Relaxed structures from a DFT study of Bi on La's site in La2O3 (P-3m1)

They can include metastable forms and reference structures, such as a clean host or a free molecule. Learned potentials proposed many of the starting structures, and made any amorphous part.

A periodic cell (BiLa47O72, charge +2), relaxed in HSE06:
120
Lattice="0 13.5758 0 11.757 -6.7879 0 0 -6.7879 -12.2783" pbc="T T T"
O 1.96 -7.491 -11.519
O 0.367 -4.732 -11.536
O 3.554 -4.732 -11.536
O 1.96 -1.176 -11.35
O 0.014 2.282 -11.404
O 3.907 2.282 -11.404
O 5.836 -7.893 -11.281
O 9.825 -7.933 -11.349
O 7.818 -4.535 -11.335
O 5.853 -1.145 -11.35
O 9.842 -1.105 -11.281
O 7.86 2.253 -11.335
La 5.829 -5.622 -10.751
La 0.003 -2.315 -10.771
La 3.918 -2.315 -10.771
La 1.961 1.114 -10.752
La 9.849 1.166 -10.751
La 0.049 4.529 -10.76
La 3.871 4.53 -10.76
La 7.827 -9.042 -10.717
La 9.813 -5.648 -10.735
La 7.851 -2.254 -10.717
La 5.865 1.14 -10.735
Bi 1.96 -5.646 -10.506
O 1.961 3.573 -9.36
O 9.992 -10.272 -9.333
O 3.538 -6.545 -9.318
O 1.96 -3.818 -9.341
O 5.686 -3.484 -9.333
O 0.383 7.031 -9.318
O 7.841 -6.803 -9.183
O 9.855 -3.401 -9.224
O 0.048 0.02 -9.212
O 3.873 0.02 -9.213
O 7.836 -0.016 -9.183
O 5.823 3.387 -9.224
La 9.848 -7.921 -7.744
La 7.82 -4.617 -7.718
La 11.718 -4.472 -7.694
La 9.689 -1.207 -7.686
La 5.83 -1.133 -7.744
La 7.859 2.171 -7.718
La 3.96 2.316 -7.694
La 5.99 5.581 -7.686
La 1.961 5.721 -7.655
La 3.901 -4.517 -7.633
La 1.961 -0.956 -7.648
La 0.02 9.058 -7.633
O 5.835 -5.724 -7.091
O 9.812 -5.665 -7.072
O 7.781 -2.344 -7.134
O 0.083 -2.24 -7.078
O 3.838 -2.24 -7.079
O 11.74 -2.199 -7.086
O 5.866 1.123 -7.072
O 9.843 1.064 -7.091
O 1.961 1.257 -7.061
O 7.897 4.444 -7.134
O 3.938 4.589 -7.086
O 1.961 7.972 -6.903
O 9.774 -7.958 -5.369
O 5.905 -1.17 -5.369
O 7.805 -4.575 -5.295
O 9.723 -1.169 -5.285
O 7.873 2.213 -5.295
O 5.955 5.619 -5.285
O 1.961 5.717 -5.279
O 3.96 -4.509 -5.19
O 11.741 -4.497 -5.206
O 1.961 -1.01 -5.19
O 3.937 2.291 -5.206
O 11.718 2.278 -5.189
La 11.738 -9.006 -4.602
La 5.881 -5.705 -4.593
La 9.777 -5.716 -4.611
La 7.799 -2.324 -4.608
La 3.941 -2.218 -4.602
La 5.901 1.072 -4.611
La 9.797 1.082 -4.593
La 7.88 4.464 -4.608
La 0.014 4.587 -4.606
La 3.908 4.587 -4.606
La 1.961 1.235 -4.542
La 1.961 7.962 -4.549
O 1.96 3.697 -3.175
O 11.437 -6.929 -3.141
O 4.242 -0.141 -3.141
O 11.705 -0.049 -3.083
O 3.973 6.739 -3.083
O 1.96 10.247 -3.068
O 9.746 -3.41 -3.021
O 5.924 -3.35 -3.036
O 7.808 -0.022 -3.046
O 5.932 3.378 -3.021
O 9.754 3.438 -3.036
O 7.87 6.766 -3.046
O 1.96 1.134 -1.953
La 11.725 -4.525 -1.681
La 1.96 -1.143 -1.671
La 3.953 2.262 -1.681
La 11.747 2.273 -1.555
La 1.96 5.621 -1.565
La 3.931 9.061 -1.555
La 7.847 -4.508 -1.532
La 5.878 -1.119 -1.545
La 9.78 -1.141 -1.54
La 7.831 2.28 -1.532
La 5.898 5.647 -1.54
La 9.8 5.669 -1.545
O 3.869 -2.252 -0.854
O 11.736 -2.318 -0.863
O 9.798 1.134 -0.88
O 3.942 4.47 -0.863
O 1.961 7.908 -0.931
O 5.88 7.921 -0.88
O 0.051 11.324 -0.853
O 9.83 -5.612 -0.825
O 7.831 -2.257 -0.818
O 5.848 1.177 -0.825
O 7.847 4.532 -0.818

A periodic cell (BiLa47O72), relaxed in HSE06:
120
Lattice="0 13.5758 0 11.757 -6.7879 0 0 -6.7879 -12.2783" pbc="T T T"
O 9.797 -1.138 -11.498
O 11.743 -11.325 -11.39
O 5.881 -7.916 -11.385
O 9.797 -7.937 -11.391
O 3.927 -4.515 -11.365
O 7.843 -4.516 -11.39
O 11.75 -4.516 -11.389
O 1.955 -1.129 -11.385
O 5.893 -1.134 -11.392
O 3.909 2.273 -11.365
O 7.851 2.251 -11.39
O 1.944 5.654 -11.392
La 7.837 -9.059 -10.734
La 1.962 -5.655 -10.722
La 5.886 -5.653 -10.729
La 9.797 -5.673 -10.725
La -0.001 -2.271 -10.734
La 7.826 -2.27 -10.703
La 3.924 -2.248 -10.731
La 1.951 1.134 -10.729
La 5.874 1.133 -10.722
La 9.797 1.134 -10.7
La 0.01 4.518 -10.703
La 3.913 4.54 -10.731
O 9.797 -10.199 -9.213
O 3.905 -6.794 -9.223
O 7.855 -6.79 -9.214
O 11.738 -6.79 -9.214
O 1.936 -3.391 -9.203
O 5.909 -3.372 -9.222
O 9.796 -3.342 -9.221
O 3.931 -0.006 -9.223
O 7.895 -0.041 -9.244
O 11.699 -0.041 -9.244
O 1.928 3.415 -9.221
O 5.901 3.398 -9.204
La 9.797 -7.907 -7.671
La 3.908 -4.533 -7.694
La 7.838 -4.524 -7.679
La 11.756 -4.524 -7.68
La 1.951 -1.14 -7.691
La 5.876 -1.142 -7.688
La 9.797 -1.131 -7.67
La 3.927 2.255 -7.694
La 7.842 2.282 -7.678
La 11.751 2.281 -7.678
La 1.961 5.645 -7.689
La 5.885 5.649 -7.691
O 5.875 -5.656 -7.057
O 1.961 1.131 -7.058
O 5.888 1.121 -7.054
O 1.948 7.908 -7.054
O 11.742 -9.041 -7.013
O 9.797 -5.656 -7.019
O 3.922 -2.269 -7.049
O 7.831 -2.262 -7.022
O 9.797 1.139 -7.033
O 0.005 4.526 -7.022
O 3.915 4.519 -7.049
O 7.852 4.535 -7.013
O 3.893 -4.52 -5.262
O 7.849 -4.517 -5.26
O 11.745 -4.517 -5.26
O 1.962 -1.152 -5.269
O 3.943 2.267 -5.263
O 7.817 2.277 -5.259
O 5.875 5.636 -5.269
O 0.019 9.065 -5.259
O 9.797 -7.911 -5.193
O 9.797 -1.153 -5.224
O 5.871 -1.133 -5.245
O 1.965 5.654 -5.245
La 5.881 -5.664 -4.591
La 9.797 -5.648 -4.554
La 0.001 -2.258 -4.553
La 3.912 -2.269 -4.595
La 7.832 -2.268 -4.586
La 1.955 1.123 -4.591
La 5.883 1.131 -4.594
La 9.797 1.148 -4.583
La 0.004 4.52 -4.586
La 3.925 4.519 -4.595
La 7.835 4.53 -4.553
La 1.954 7.918 -4.594
O 5.868 -3.402 -3.065
O 9.797 -3.438 -3.058
O 3.912 0.002 -3.059
O 7.825 0.011 -3.058
O 0.211 0.113 -3.116
O 9.797 3.165 -3.115
O 1.968 3.385 -3.064
O 5.894 3.41 -3.062
O 0.012 6.799 -3.058
O 3.924 6.79 -3.059
O 7.626 6.901 -3.116
O 1.941 10.198 -3.06
La 7.816 -4.548 -1.559
La 1.955 -1.102 -1.561
La 5.876 -1.127 -1.552
La 9.797 -1.15 -1.551
La 0.021 2.24 -1.559
La 7.862 2.25 -1.559
La 11.732 2.25 -1.559
La 1.96 5.661 -1.552
La 5.881 5.686 -1.561
La 3.929 2.273 -1.542
La 3.907 9.062 -1.542
Bi 9.797 5.65 -1.397
O 9.797 -5.735 -0.913
O 3.913 -2.253 -0.889
O 7.832 -2.274 -0.903
O 1.984 1.147 -0.851
O 5.883 1.136 -0.887
O 9.797 1.099 -0.863
O 0.004 4.513 -0.902
O 3.923 4.535 -0.889
O 7.897 4.559 -0.916
O 11.696 4.559 -0.916
O 1.953 7.924 -0.887
O 5.852 7.935 -0.852

A periodic cell (BiLa47O72, charge +2), relaxed in DD-r2SCAN (22.5% exact exchange):
120
Lattice="0 13.59 0 11.7693 -6.795 0 0 -6.795 -12.2225" pbc="T T T"
O 0.371 -4.738 -11.466
O 3.548 -4.738 -11.466
O 1.96 -7.491 -11.45
O 9.834 -7.939 -11.284
O 7.821 -4.536 -11.274
O 1.96 -1.176 -11.281
O 5.855 -1.144 -11.284
O 0.011 2.291 -11.337
O 3.909 2.291 -11.337
O 7.867 2.259 -11.274
O 5.837 -7.897 -11.218
O 9.852 -1.102 -11.218
La 7.833 -9.049 -10.652
La 9.818 -5.651 -10.672
La 5.833 -5.626 -10.686
La 0.001 -2.314 -10.704
La 3.918 -2.315 -10.704
La 7.855 -2.254 -10.652
La 1.96 1.121 -10.688
La 5.87 1.144 -10.672
La 9.855 1.169 -10.686
La 0.046 4.541 -10.695
La 3.873 4.541 -10.695
Bi 1.96 -5.65 -10.453
O 9.981 -10.273 -9.273
O 3.535 -6.548 -9.269
O 1.96 -3.827 -9.289
O 5.707 -3.478 -9.273
O 1.96 3.561 -9.294
O 0.385 7.042 -9.269
O 9.856 -3.398 -9.179
O 0.042 0.019 -9.166
O 3.877 0.019 -9.166
O 5.833 3.397 -9.179
O 7.841 -6.802 -9.146
O 7.848 -0.007 -9.146
La 9.855 -7.926 -7.709
La 7.823 -4.609 -7.686
La 11.733 -4.475 -7.66
La 9.701 -1.199 -7.654
La 5.834 -1.131 -7.709
La 7.865 2.186 -7.686
La 3.956 2.319 -7.66
La 5.987 5.596 -7.654
La 3.9 -4.523 -7.59
La 1.96 -0.963 -7.615
La 1.96 5.728 -7.611
La 0.02 9.067 -7.59
O 5.839 -5.724 -7.057
O 7.791 -2.333 -7.099
O 11.748 -2.199 -7.052
O 9.85 1.071 -7.056
O 7.898 4.462 -7.099
O 3.94 4.596 -7.052
O 9.817 -5.665 -7.043
O 0.079 -2.243 -7.045
O 3.841 -2.243 -7.045
O 5.871 1.13 -7.043
O 1.96 1.25 -7.024
O 1.96 7.978 -6.857
O 9.784 -7.959 -5.334
O 7.81 -4.57 -5.263
O 5.905 -1.164 -5.334
O 9.734 -1.162 -5.251
O 7.878 2.225 -5.263
O 5.954 5.633 -5.251
O 11.753 -4.5 -5.177
O 1.96 -1.017 -5.157
O 3.936 2.295 -5.177
O 1.96 5.717 -5.234
O 3.961 -4.514 -5.15
O 11.728 2.281 -5.15
La 11.747 -9.015 -4.568
La 5.887 -5.704 -4.558
La 9.784 -5.713 -4.584
La 7.807 -2.316 -4.577
La 3.942 -2.22 -4.568
La 5.904 1.082 -4.584
La 9.801 1.091 -4.558
La 7.882 4.479 -4.577
La 0.005 4.589 -4.572
La 3.915 4.589 -4.572
La 1.96 1.23 -4.508
La 1.96 7.967 -4.504
O 11.469 -6.921 -3.117
O 4.219 -0.126 -3.117
O 11.719 -0.046 -3.052
O 1.96 3.679 -3.143
O 3.969 6.749 -3.052
O 9.755 -3.403 -3.013
O 5.92 -3.35 -3.015
O 7.811 -0.014 -3.029
O 5.933 3.392 -3.013
O 9.768 3.445 -3.016
O 7.877 6.781 -3.029
O 1.96 10.25 -3.046
O 1.96 1.137 -1.902
La 11.742 -4.529 -1.669
La 1.96 -1.136 -1.66
La 3.947 2.266 -1.669
La 1.96 5.63 -1.55
La 7.852 -4.51 -1.522
La 5.88 -1.116 -1.53
La 9.79 -1.139 -1.528
La 7.836 2.285 -1.522
La 11.757 2.279 -1.546
La 5.898 5.656 -1.528
La 9.809 5.679 -1.53
La 3.931 9.074 -1.546
O 9.804 1.138 -0.873
O 1.96 7.919 -0.919
O 5.885 7.933 -0.873
O 9.838 -5.613 -0.817
O 7.835 -2.254 -0.811
O 11.745 -2.318 -0.849
O 3.871 -2.249 -0.843
O 5.851 1.182 -0.816
O 3.943 4.477 -0.849
O 7.853 4.541 -0.811
O 0.048 11.341 -0.843

A periodic cell (BiLa47O72), relaxed in DD-r2SCAN (22.5% exact exchange):
120
Lattice="0 13.59 0 11.7693 -6.795 0 0 -6.795 -12.2225" pbc="T T T"
O 9.808 -1.138 -11.452
O 11.754 -11.336 -11.332
O 5.888 -7.925 -11.328
O 9.808 -7.943 -11.334
O 3.931 -4.52 -11.307
O 7.851 -4.518 -11.333
O 11.764 -4.518 -11.333
O 1.958 -1.13 -11.328
O 5.901 -1.136 -11.335
O 3.915 2.275 -11.307
O 7.861 2.254 -11.332
O 1.945 5.659 -11.335
La 7.846 -9.066 -10.679
La 1.964 -5.661 -10.665
La 5.892 -5.66 -10.671
La 9.808 -5.677 -10.67
La 0 -2.271 -10.679
La 3.928 -2.251 -10.674
La 1.954 1.135 -10.671
La 5.882 1.134 -10.665
La 3.918 4.544 -10.674
La 7.837 -2.271 -10.649
La 9.808 1.135 -10.645
La 0.009 4.524 -10.649
O 9.808 -10.205 -9.169
O 3.911 -6.8 -9.18
O 7.862 -6.796 -9.172
O 11.753 -6.796 -9.172
O 1.94 -3.394 -9.161
O 5.911 -3.378 -9.178
O 9.808 -3.345 -9.18
O 3.935 -0.005 -9.18
O 7.902 -0.039 -9.201
O 11.713 -0.039 -9.201
O 1.935 3.417 -9.178
O 5.906 3.401 -9.161
La 3.914 -4.535 -7.665
La 1.953 -1.141 -7.659
La 5.882 -1.142 -7.657
La 3.932 2.26 -7.665
La 1.964 5.653 -7.657
La 5.893 5.654 -7.659
La 9.808 -7.917 -7.641
La 7.848 -4.529 -7.648
La 11.767 -4.529 -7.648
La 9.808 -1.133 -7.635
La 7.851 2.285 -7.647
La 11.765 2.285 -7.647
O 11.755 -9.05 -6.984
O 5.882 -5.662 -7.029
O 9.808 -5.661 -6.991
O 3.926 -2.27 -7.019
O 7.84 -2.264 -6.993
O 1.964 1.133 -7.029
O 5.895 1.123 -7.025
O 9.808 1.139 -7.004
O 0.006 4.531 -6.993
O 3.92 4.525 -7.019
O 7.86 4.54 -6.984
O 1.951 7.918 -7.025
O 9.808 -7.919 -5.172
O 3.897 -4.523 -5.234
O 7.858 -4.522 -5.23
O 11.757 -4.522 -5.23
O 1.964 -1.153 -5.238
O 9.808 -1.155 -5.194
O 5.878 -1.134 -5.214
O 3.949 2.272 -5.234
O 7.826 2.28 -5.229
O 5.882 5.642 -5.238
O 1.968 5.661 -5.214
O 0.02 9.075 -5.229
La 5.886 -5.669 -4.567
La 3.915 -2.27 -4.566
La 7.84 -2.272 -4.556
La 1.96 1.126 -4.567
La 5.89 1.133 -4.565
La 9.808 1.147 -4.557
La 0.005 4.523 -4.556
La 3.931 4.525 -4.566
La 1.956 7.928 -4.565
La 11.766 -9.052 -4.52
La 9.808 -5.66 -4.522
La 7.849 4.538 -4.52
O 0.204 0.112 -3.103
O 9.808 3.176 -3.103
O 7.642 6.907 -3.103
O 5.877 -3.407 -3.049
O 9.808 -3.439 -3.038
O 3.915 0.004 -3.044
O 7.836 0.012 -3.043
O 1.969 3.388 -3.049
O 5.902 3.413 -3.041
O 0.01 6.807 -3.043
O 3.931 6.799 -3.044
O 1.944 10.207 -3.041
La 7.827 -4.553 -1.555
La 1.957 -1.103 -1.557
La 0.019 2.242 -1.555
La 7.87 2.255 -1.555
La 11.745 2.255 -1.555
La 5.889 5.691 -1.557
La 5.883 -1.128 -1.548
La 9.808 -1.149 -1.549
La 3.933 2.275 -1.539
La 1.963 5.667 -1.548
La 3.912 9.07 -1.539
Bi 9.808 5.658 -1.393
O 9.808 -5.749 -0.913
O 3.918 -2.255 -0.888
O 7.841 -2.276 -0.901
O 5.89 1.137 -0.885
O 9.808 1.103 -0.861
O 0.005 4.519 -0.901
O 3.928 4.54 -0.888
O 7.915 4.569 -0.917
O 11.7 4.569 -0.917
O 1.956 7.932 -0.885
O 1.985 1.147 -0.849
O 5.861 7.942 -0.849

A periodic cell (BiLa47O72, charge +2), relaxed in r2SCAN:
120
Lattice="0 13.632 0 11.8057 -6.816 0 0 -6.816 -12.2535" pbc="T T T"
O 0.356 -4.743 -11.497
O 3.576 -4.743 -11.498
O 1.966 6.097 -11.48
O 0.01 2.295 -11.369
O 3.921 2.295 -11.369
O 9.862 -7.962 -11.313
O 7.848 -4.548 -11.305
O 1.966 -1.179 -11.312
O 5.875 -1.146 -11.313
O 7.889 2.268 -11.305
O 5.856 -7.922 -11.25
O 9.882 -1.106 -11.25
La 7.858 -9.077 -10.677
La 9.849 -5.667 -10.699
La 5.856 -5.644 -10.712
La 0 -2.318 -10.728
La 3.932 -2.318 -10.728
La 7.879 -2.261 -10.677
La 1.966 1.126 -10.714
La 5.889 1.149 -10.699
La 9.881 1.172 -10.712
La 0.043 4.551 -10.72
La 3.888 4.551 -10.72
Bi 1.966 -5.668 -10.475
O 10.008 -10.304 -9.297
O 3.57 -6.583 -9.278
O 1.966 -3.811 -9.299
O 5.729 -3.488 -9.297
O 1.966 3.562 -9.319
O 0.361 7.05 -9.278
O 7.863 -6.819 -9.169
O 9.89 -3.41 -9.204
O 0.042 0.02 -9.189
O 3.889 0.02 -9.189
O 7.874 -0.003 -9.169
O 5.847 3.406 -9.204
La 9.882 -7.95 -7.731
La 7.849 -4.622 -7.707
La 11.77 -4.492 -7.681
La 9.737 -1.199 -7.677
La 5.855 -1.134 -7.731
La 7.888 2.194 -7.707
La 3.967 2.324 -7.681
La 6 5.617 -7.677
La 3.915 -4.535 -7.609
La 1.966 -0.972 -7.638
La 1.966 5.743 -7.63
La 0.017 9.097 -7.609
O 5.86 -5.739 -7.07
O 9.847 -5.682 -7.06
O 7.819 -2.338 -7.119
O 0.075 -2.249 -7.061
O 3.856 -2.249 -7.061
O 11.786 -2.21 -7.068
O 5.89 1.134 -7.06
O 9.877 1.077 -7.07
O 7.918 4.478 -7.119
O 3.951 4.606 -7.068
O 1.966 1.249 -7.039
O 1.966 8.003 -6.878
O 9.813 -7.983 -5.348
O 7.836 -4.583 -5.275
O 5.924 -1.167 -5.348
O 9.767 -1.165 -5.266
O 7.902 2.233 -5.275
O 5.97 5.651 -5.266
O 3.973 -4.528 -5.162
O 11.789 -4.516 -5.189
O 1.966 -1.022 -5.172
O 3.948 2.3 -5.189
O 11.764 2.288 -5.162
O 1.966 5.735 -5.248
La 11.782 -9.042 -4.578
La 5.906 -5.722 -4.567
La 9.814 -5.731 -4.594
La 7.833 -2.322 -4.588
La 3.955 -2.226 -4.578
La 5.923 1.085 -4.594
La 9.831 1.094 -4.567
La 7.904 4.495 -4.588
La 0.005 4.602 -4.581
La 3.927 4.602 -4.581
La 1.966 1.231 -4.521
La 1.966 7.991 -4.515
O 1.966 3.689 -3.151
O 11.507 -6.942 -3.127
O 4.23 -0.126 -3.127
O 11.756 -0.048 -3.062
O 3.981 6.768 -3.062
O 1.966 10.281 -3.053
O 5.94 -3.357 -3.024
O 9.784 -3.41 -3.02
O 7.835 -0.017 -3.04
O 5.953 3.406 -3.02
O 9.797 3.459 -3.024
O 7.902 6.799 -3.04
O 1.966 1.14 -1.889
La 11.776 -4.542 -1.675
La 1.966 -1.143 -1.665
La 3.961 2.274 -1.675
La 11.794 2.286 -1.553
La 1.966 5.648 -1.556
La 3.943 9.102 -1.553
La 7.876 -4.522 -1.529
La 5.899 -1.12 -1.536
La 9.82 -1.142 -1.535
La 7.861 2.294 -1.529
La 5.917 5.674 -1.535
La 9.838 5.696 -1.536
O 11.781 -2.323 -0.853
O 9.834 1.142 -0.879
O 3.956 4.493 -0.853
O 1.966 7.943 -0.922
O 5.903 7.958 -0.879
O 9.866 -5.63 -0.822
O 3.885 -2.258 -0.847
O 7.86 -2.26 -0.813
O 5.872 1.186 -0.822
O 7.877 4.556 -0.813
O 0.047 11.374 -0.847

A periodic cell (BiLa47O72), relaxed in r2SCAN:
120
Lattice="0 13.632 0 11.8057 -6.816 0 0 -6.816 -12.2535" pbc="T T T"
O 9.838 -1.141 -11.468
O 11.791 -11.37 -11.361
O 9.838 -7.965 -11.364
O 5.906 -7.95 -11.356
O 7.874 -4.533 -11.361
O 11.801 -4.533 -11.361
O 1.964 -1.133 -11.356
O 5.918 -1.14 -11.363
O 7.885 2.262 -11.361
O 1.952 5.676 -11.363
O 3.941 -4.535 -11.336
O 3.929 2.281 -11.336
La 7.871 -9.093 -10.704
La 1.968 -5.679 -10.69
La 5.909 -5.677 -10.695
La 9.838 -5.693 -10.695
La -0.001 -2.277 -10.704
La 3.94 -2.259 -10.699
La 7.861 -2.278 -10.675
La 1.961 1.139 -10.695
La 5.902 1.137 -10.69
La 9.838 1.138 -10.671
La 0.009 4.538 -10.675
La 3.931 4.557 -10.699
O 9.838 -10.233 -9.192
O 3.924 -6.822 -9.203
O 7.887 -6.818 -9.196
O 11.789 -6.818 -9.196
O 1.946 -3.404 -9.183
O 5.927 -3.39 -9.2
O 9.838 -3.358 -9.202
O 3.947 -0.006 -9.202
O 7.924 -0.038 -9.223
O 11.752 -0.038 -9.223
O 1.943 3.426 -9.2
O 5.925 3.412 -9.183
La 9.838 -7.942 -7.663
La 3.927 -4.55 -7.686
La 7.873 -4.543 -7.669
La 11.803 -4.543 -7.669
La 1.959 -1.145 -7.68
La 5.9 -1.146 -7.678
La 9.838 -1.135 -7.658
La 3.943 2.266 -7.686
La 7.874 2.292 -7.668
La 11.802 2.292 -7.668
La 1.97 5.67 -7.678
La 5.911 5.671 -7.68
O 11.792 -9.078 -7
O 5.902 -5.68 -7.046
O 9.838 -5.678 -7.008
O 3.938 -2.278 -7.036
O 7.865 -2.27 -7.011
O 1.969 1.136 -7.046
O 5.913 1.126 -7.043
O 9.838 1.144 -7.022
O 0.006 4.546 -7.011
O 3.932 4.538 -7.036
O 7.884 4.554 -7
O 1.958 7.942 -7.043
O 9.838 -7.944 -5.186
O 3.912 -4.539 -5.247
O 7.882 -4.535 -5.242
O 11.794 -4.535 -5.242
O 1.97 -1.157 -5.25
O 9.838 -1.155 -5.208
O 5.897 -1.138 -5.227
O 3.958 2.277 -5.247
O 7.85 2.287 -5.241
O 1.974 5.678 -5.227
O 5.9 5.659 -5.25
O 0.02 9.103 -5.241
La 5.906 -5.687 -4.576
La 3.928 -2.278 -4.575
La 7.866 -2.278 -4.566
La 1.964 1.129 -4.576
La 5.907 1.137 -4.575
La 9.838 1.153 -4.567
La 0.004 4.538 -4.566
La 3.942 4.538 -4.575
La 1.963 7.953 -4.575
La 11.802 -9.08 -4.53
La 9.838 -5.678 -4.532
La 7.874 4.552 -4.53
O 5.895 -3.419 -3.056
O 3.926 0.004 -3.05
O 7.86 0.013 -3.05
O 0.192 0.106 -3.114
O 9.838 3.2 -3.115
O 1.975 3.397 -3.056
O 5.914 3.419 -3.051
O 0.01 6.829 -3.05
O 3.944 6.82 -3.05
O 7.678 6.922 -3.114
O 1.956 10.235 -3.051
O 9.838 -3.444 -3.049
La 7.851 -4.564 -1.56
La 9.838 -1.151 -1.556
La 1.965 -1.109 -1.562
La 5.901 -1.131 -1.554
La 0.019 2.252 -1.56
La 7.891 2.261 -1.56
La 11.785 2.261 -1.561
La 1.97 5.685 -1.554
La 5.905 5.707 -1.562
La 3.944 2.281 -1.545
La 3.926 9.097 -1.545
Bi 9.838 5.675 -1.411
O 9.838 -5.756 -0.917
O 3.93 -2.263 -0.889
O 7.866 -2.282 -0.903
O 1.988 1.149 -0.854
O 5.908 1.14 -0.887
O 9.838 1.11 -0.867
O 0.005 4.534 -0.903
O 3.94 4.553 -0.889
O 7.93 4.578 -0.922
O 11.746 4.578 -0.922
O 1.963 7.956 -0.887
O 5.882 7.965 -0.854
